Relaxed structures: P63/mmc Co(0001) on Im-3m V(111)

3 cells of Co(0001) on 1 of V(111), with [01-10] along [10-1]; the film is strained by −1.4% and −1.4% in the plane and +1.5% along its normal. The learned potential PET-MAD placed the film on the substrate, for up to three pairs of terminations. DFT then relaxed up to 6 Å on each side of the interface, with the rest of the substrate held and the rest of the film rigid, and the same atoms of each slab alone.

The interface (Co18V14), relaxed in r2SCAN+rVV10:
32
Lattice="4.2128 0 0 -2.1064 3.6484 0 0 0 35.84" pbc="T T F"
V 0.008 2.427 6.698
V -2.098 3.641 7.484
V 2.112 1.209 8.064
V 0.004 2.43 9.002
V -2.103 3.646 9.879
V 2.107 1.215 10.749
V 0 2.432 11.591
V -2.101 3.645 12.407
V 2.111 1.214 13.27
V 0.006 2.429 14.114
V -2.099 3.643 14.9
V 2.114 1.211 15.947
V 0.004 2.429 16.739
V -2.106 3.647 17.2
Co 1.478 0.029 19.032
Co 3.459 1.28 19.033
Co 1.384 2.371 19.038
Co -0.001 0.01 20.976
Co -0.003 2.442 21.043
Co 2.105 1.225 21.125
Co 1.394 0.003 23.076
Co -0.698 1.222 23.075
Co 1.398 2.45 23.075
Co 4.207 0.007 25.081
Co 2.101 1.223 25.081
Co -0.005 2.439 25.081
Co 1.399 0.007 27.113
Co 3.505 1.223 27.113
Co 1.399 2.439 27.113
Co 4.207 0.007 29.145
Co 2.101 1.223 29.145
Co -0.005 2.439 29.145

The slab of Im-3m V(111) alone (V14), relaxed in r2SCAN+rVV10:
14
Lattice="4.2128 0 0 -2.1064 3.6484 0 0 0 24" pbc="T T F"
V 0.008 2.427 6.684
V -2.098 3.641 7.47
V 2.112 1.209 8.05
V 0.004 2.43 8.987
V -2.103 3.646 9.864
V 2.107 1.215 10.735
V 0 2.432 11.576
V -2.092 3.64 12.372
V 2.134 1.201 13.25
V 0.035 2.413 14.113
V -2.065 3.625 14.956
V 2.15 1.192 15.872
V 0.042 2.409 16.519
V -2.071 3.628 17.247

The strained slab of P63/mmc Co(0001) alone (Co18), relaxed in r2SCAN+rVV10:
18
Lattice="4.2128 0 0 -2.1064 3.6484 0 0 0 24" pbc="T T F"
Co 1.398 0.003 7.016
Co 3.504 1.219 7.016
Co 1.398 2.435 7.016
Co 4.208 0.006 8.957
Co 2.102 1.222 8.957
Co -0.004 2.438 8.957
Co 1.397 0.002 11.034
Co 3.504 1.218 11.034
Co 1.397 2.434 11.034
Co 4.208 0.006 13.016
Co 2.102 1.222 13.016
Co -0.005 2.438 13.016
Co 1.4 0.006 15.047
Co 3.506 1.222 15.047
Co 1.4 2.438 15.047
Co 4.208 0.006 17.079
Co 2.102 1.222 17.079
Co -0.005 2.438 17.079
